Relaxed crystal structures

LaRuSi3 (I4mm), relaxed in PBE:
{"group": "I4mm", "cell": {"a": 4.272, "c": 9.996}, "sites": [["La", "2a", 0, 0, 0], ["Ru", "2a", 0, 0, 0.6564], ["Si", "2a", 0, 0, 0.4189], ["Si", "4b", 0, 0.5, 0.262]]}

LuRuSi (Pnma), relaxed in PBE:
{"group": "Pnma", "cell": {"a": 6.857, "b": 4.231, "c": 7.147}, "sites": [["Lu", "4c", -0.0068, 0.25, 0.687], ["Ru", "4c", 0.1559, 0.25, 0.0639], ["Si", "4c", 0.3, 0.25, 0.3918]]}

CeRuSi (P4/nmm), relaxed in PBE:
{"group": "P4/nmm", "origin": 2, "cell": {"a": 4.21, "c": 6.768}, "sites": [["Ce", "2c", 0.25, 0.25, 0.6797], ["Ru", "2a", 0.75, 0.25, 0], ["Si", "2c", 0.25, 0.25, 0.1852]]}

Hf3Ru2Si3 (Cmcm), relaxed in PBE:
{"group": "Cmcm", "cell": {"a": 3.958, "b": 10.241, "c": 13.007}, "sites": [["Hf", "8f", 0, 0.4265, 0.1168], ["Hf", "4c", 0, 0.1407, 0.25], ["Ru", "8f", 0, 0.72, 0.0822], ["Si", "8f", 0, 0.1055, 0.0423], ["Si", "4c", 0, 0.8404, 0.25]]}
